Relaxed crystal structures

NdCrO4 (I41/amd), relaxed in PBE:
{"group": "I4_1/amd", "origin": 2, "cell": {"a": 7.403, "c": 6.429}, "sites": [["Nd", "4a", 0, 0.75, 0.125], ["Cr", "4b", 0, 0.25, 0.375], ["O", "16h", 0, 0.0721, 0.206]]}

Mn2CrO6 (P42/mnm), relaxed in PBE:
{"group": "P4_2/mnm", "cell": {"a": 4.438, "c": 8.624}, "sites": [["Cr", "2a", 0, 0, 0], ["Mn", "4e", 0, 0, 0.3323], ["O", "4f", 0.3044, 0.3044, 0], ["O", "8j", 0.3034, 0.3034, 0.3324]]}

Cr2RuO6 (P42/mnm), relaxed in PBE:
{"group": "P4_2/mnm", "cell": {"a": 4.535, "c": 8.741}, "sites": [["Ru", "2a", 0, 0, 0], ["Cr", "4e", 0, 0, 0.3314], ["O", "4f", 0.3097, 0.3097, 0], ["O", "8j", 0.2968, 0.2968, 0.3306]]}

Cr2RuO6 (Cmmm), relaxed in PBE:
{"group": "Cmmm", "cell": {"a": 19.081, "b": 6.428, "c": 2.932}, "sites": [["Cr", "2a", 0, 0, 0], ["Cr", "4g", 0.3357, 0, 0], ["Cr", "2c", 0.5, 0, 0.5], ["Ru", "4h", 0.1676, 0, 0.5], ["O", "4h", 0.0645, 0, 0.5], ["O", "4h", 0.2701, 0, 0.5], ["O", "4h", 0.3997, 0, 0.5], ["O", "4i", 0, 0.3043, 0], ["O", "8p", 0.3334, 0.2937, 0]]}

Cr2SiO6 (P42/mnm), relaxed in PBE:
{"group": "P4_2/mnm", "cell": {"a": 4.387, "c": 8.454}, "sites": [["Si", "2a", 0, 0, 0], ["Cr", "4e", 0, 0, 0.336], ["O", "4f", 0.2884, 0.2884, 0], ["O", "8j", 0.3081, 0.3081, 0.3411]]}
